Relaxed structures: β-Al0.25Ga1.75O3/β-Ga2O3 on β-Al0.75In0.5Ga0.75O3(010)

Each layer is strained to the substrate's lattice, and an alloy is one ordered cell. In a superlattice, the layers' middles were held while the interfaces relaxed.

A superlattice of the two layers (Al4Ga52O84), relaxed in r2SCAN:
140
Lattice="5.843 0 0 -2.7852 12.1345 0 0 0 21.0025" pbc="T T T"
Al 3.029 4.145 0.012
O 0.111 6.017 -0.002
O 4.333 0.055 1.487
Ga 1.429 1.948 1.486
O 1.665 3.98 1.491
O 4.208 4.12 1.497
Ga 0.028 4.938 1.489
Ga 2.997 7.107 1.489
O -1.231 8.012 1.489
O 1.429 8.159 1.489
Ga 1.649 10.212 1.487
O -1.261 12.118 1.486
Ga 4.411 1.122 2.982
O 0.193 2.007 2.982
O 2.848 2.178 2.983
Al 3.036 4.146 2.989
O 0.107 6.002 2.986
O 2.929 6.035 2.984
Ga 0.008 7.962 2.985
O 0.235 10.017 2.985
O 2.88 10.177 2.984
Ga -1.337 11.054 2.984
O 4.336 0.057 4.48
Ga 1.431 1.955 4.48
O 1.668 3.98 4.48
O 4.21 4.113 4.48
Ga 0.03 4.931 4.48
Ga 2.998 7.106 4.48
O -1.229 8.009 4.48
O 1.43 8.156 4.48
Ga 1.649 10.212 4.48
O -1.261 12.124 4.48
Ga 4.411 1.125 5.973
O 0.191 2.012 5.973
O 2.848 2.179 5.973
Al 3.037 4.146 5.973
O 0.108 6.001 5.973
O 2.931 6.033 5.973
Ga 0.009 7.959 5.973
O 0.236 10.018 5.973
O 2.882 10.175 5.973
Ga -1.337 11.054 5.973
O 4.335 0.056 7.467
Ga 1.43 1.947 7.469
O 1.667 3.981 7.465
O 4.21 4.117 7.46
Ga 0.029 4.936 7.468
Ga 2.998 7.108 7.466
O -1.231 8.013 7.466
O 1.43 8.159 7.466
Ga 1.649 10.213 7.467
O -1.261 12.119 7.47
Al 3.03 4.145 8.941
Ga 4.406 1.118 8.965
O 0.191 1.993 8.962
O 2.845 2.171 8.958
O 0.113 6.017 8.955
O 2.931 6.041 8.966
Ga 0.01 7.972 8.959
O 0.236 10.02 8.961
O 2.88 10.171 8.965
Ga -1.34 11.05 8.965
O 1.649 3.968 10.412
O 4.24 4.106 10.397
Ga 3.003 7.131 10.45
O 4.334 0.048 10.459
Ga 1.419 1.939 10.462
Ga 0.04 4.953 10.45
O -1.221 8.023 10.459
O 1.429 8.167 10.459
Ga 1.65 10.211 10.463
O -1.267 12.11 10.465
Ga 3.053 4.146 11.943
Ga 4.407 1.097 11.965
O 0.182 1.989 11.962
O 2.825 2.119 11.96
O 0.112 6.011 11.956
O 2.938 6.097 11.967
Ga 0.013 7.977 11.959
O 0.237 10.021 11.961
O 2.879 10.168 11.965
Ga -1.34 11.047 11.965
O 4.333 0.04 13.468
Ga 1.409 1.93 13.47
O 1.632 3.955 13.465
O 4.27 4.092 13.462
Ga 0.051 4.971 13.47
Ga 3.009 7.156 13.468
O -1.21 8.034 13.467
O 1.428 8.176 13.466
Ga 1.651 10.21 13.468
O -1.273 12.101 13.47
Ga 4.401 1.091 14.974
O 0.181 1.971 14.974
O 2.821 2.111 14.974
Ga 3.044 4.145 14.974
O 0.118 6.028 14.974
O 2.94 6.106 14.974
Ga 0.014 7.99 14.974
O 0.237 10.023 14.974
O 2.877 10.164 14.974
Ga -1.343 11.043 14.974
O 4.332 0.039 16.481
Ga 1.407 1.922 16.481
O 1.63 3.956 16.481
O 4.269 4.096 16.481
Ga 0.049 4.976 16.481
Ga 3.009 7.158 16.481
O -1.212 8.038 16.481
O 1.428 8.178 16.481
Ga 1.651 10.212 16.481
O -1.274 12.096 16.481
Ga 4.406 1.094 17.986
O 0.181 1.985 17.989
O 2.824 2.119 17.99
Ga 3.052 4.147 18.005
O 0.111 6.013 17.997
O 2.937 6.099 17.983
Ga 0.011 7.979 17.992
O 0.236 10.02 17.992
O 2.877 10.169 17.988
Ga -1.342 11.045 17.989
O 4.332 0.047 19.494
Ga 1.418 1.94 19.492
O 1.647 3.968 19.54
Ga 0.039 4.954 19.504
Ga 3.002 7.13 19.503
O -1.222 8.023 19.495
O 1.428 8.167 19.495
Ga 1.649 10.21 19.491
O -1.268 12.109 19.49
O 4.237 4.109 19.555
Ga 4.405 1.117 20.99
O 0.191 1.99 20.993
O 2.844 2.172 20.997
O 2.929 6.041 20.989
Ga 0.009 7.972 20.997
O 0.235 10.019 20.995
O 2.879 10.171 20.991
Ga -1.341 11.051 20.991
